Relaxed structures from a DFT study of these cases:
- bulk polar (Pca21) Hf0.5Zr0.5O2; ordered alloy, stress-free
- bulk NiAs-type WN; stress-free
- a shorted capacitor of polar (Pca21) Hf0.5Zr0.5O2 (111) between W-ended WN(0001) electrodes; 6 cation planes thick, ordered alloy, NiAs-type WN strained to fit the film, abrupt single-domain model

They can include metastable forms, forms that only their symmetry keeps from distorting, and reference structures, such as a clean host or a free molecule. Many lattices were held, and may come from another functional. Learned potentials proposed many of the starting structures, and made any amorphous part.

A periodic stack of film and electrode (12 Hf, 28 N, 48 O, 35 W and 12 Zr atoms), relaxed in r2SCAN+rVV10 with its third lattice vector free:
135
Lattice="-3.4862 6.227 0 -7.2698 0 0 0.857 1.0794 32.2429" pbc="T T T"
Hf -8.97 3.163 0.221
O -3.592 1.949 0.561
O -9.047 5.517 0.911
O -6.917 2.806 0.976
O -0.689 0.379 1.712
O -4.599 3.776 1.946
O -6.805 6.199 2.094
O -1.876 3.223 2.281
O -5.477 1.17 2.833
Hf -3.572 2.031 2.798
Zr -7.3 2.064 2.932
Zr -8.675 5.29 3.018
Hf -5.176 5.337 3.122
O -6.951 4.09 3.512
O -1.787 1.21 3.832
O -3.226 5.129 3.899
O -4.127 2.556 4.656
O -8.069 5.852 4.962
O -6.848 2.11 5.09
O -5.361 5.326 5.244
O -1.708 3.301 5.683
Hf -7.03 4.137 5.754
Zr -3.517 4.219 5.876
Zr -1.42 1.168 5.964
Hf -5.181 1.249 6.058
O -10.43 6.229 6.469
O -3.238 1.034 6.847
O -5.251 3.325 6.78
O -7.609 4.651 7.616
O -0.802 1.76 7.904
O -3.052 4.232 8.021
O -5.365 1.216 8.181
O -5.194 5.437 8.581
Hf -3.254 6.264 8.715
Zr -7.014 6.327 8.808
Zr -4.91 3.301 8.9
Hf -8.657 3.375 9.005
O -3.158 2.116 9.407
O -8.748 5.445 9.74
O -6.711 3.172 9.812
O -0.37 0.573 10.57
O -4.247 3.946 10.783
O -6.54 6.299 10.95
O -1.559 3.355 11.131
O -5.194 1.31 11.486
Hf -3.257 2.147 11.575
Zr -7.011 2.22 11.781
Zr -8.351 5.386 11.852
Hf -4.871 5.488 11.982
O -6.581 4.227 12.447
O -1.566 1.375 12.668
O -2.898 5.35 12.784
O -3.996 2.848 13.301
O -7.676 6.167 13.753
O -6.586 1.912 13.892
O -4.996 5.598 14.13
O -8.541 3.605 14.267
Zr -3.217 4.237 14.606
Hf -6.779 4.516 14.739
Zr -1.1 1.385 14.783
Hf -4.848 1.478 14.855
O -2.963 2.093 15.388
O -5.055 3.54 15.427
O -2.974 6.125 15.948
W -2.997 1.961 17.422
W -5.088 3.69 17.456
W -7.084 5.509 17.51
W -5.703 1.038 17.593
W -7.712 2.908 17.588
W -2.463 4.7 17.589
W -4.46 6.383 17.589
N -4.078 0.841 18.915
N -1.52 1.684 18.94
N -3.524 3.446 18.897
N -5.543 5.213 18.942
N -6.118 2.596 18.955
N -8.186 4.395 18.998
N -2.959 6.141 19.073
W -5.622 1.082 20.5
W -3.042 1.961 20.466
W -7.699 2.844 20.483
W -5.061 3.729 20.477
W -2.473 4.601 20.516
W -7.104 5.526 20.479
W -4.52 6.405 20.52
N 0.068 1.349 21.941
N -6.625 4.019 21.938
N -4.585 2.244 21.978
N -1.971 3.118 21.968
N -4.022 4.909 21.956
N -8.668 5.796 21.951
N -6.063 6.7 21.972
W -5.667 1.074 23.445
W -3.042 1.961 23.45
W -7.108 5.511 23.448
W -7.684 2.853 23.452
W -5.078 3.741 23.453
W -2.461 4.626 23.459
W -4.491 6.402 23.461
N -1.468 1.674 24.934
N -8.183 4.345 24.948
N -5.565 5.256 24.936
N -2.957 6.115 24.943
N -6.14 2.576 24.972
N -3.526 3.456 24.968
N -7.603 7.015 24.967
W -5.697 1.047 26.385
W -3.01 1.949 26.395
W -0.44 2.861 26.431
W -5.082 3.785 26.398
W -2.453 4.624 26.444
W -7.119 5.506 26.42
W -4.506 6.42 26.441
N -4.58 2.242 27.804
N 0.003 1.34 27.987
N -1.968 3.162 28.026
N -6.656 3.999 27.963
N -3.997 4.944 28.008
N -8.651 5.766 27.962
N -6.035 6.67 27.992
W -5.617 1.113 29.239
W -3.104 1.998 29.337
W -5.054 3.687 29.299
W -0.443 2.823 29.445
W -7.078 5.481 29.391
W -2.454 4.708 29.468
W -4.52 6.414 29.481
O -4.719 2.173 31.03
O -6.983 5.472 31.371
O -0.247 2.63 31.484
O -2.445 5.175 31.573
O -4.57 6.358 31.716
Hf -2.658 7.214 32.113
Zr -4.336 4.246 32.193
Zr -6.405 7.263 32.176
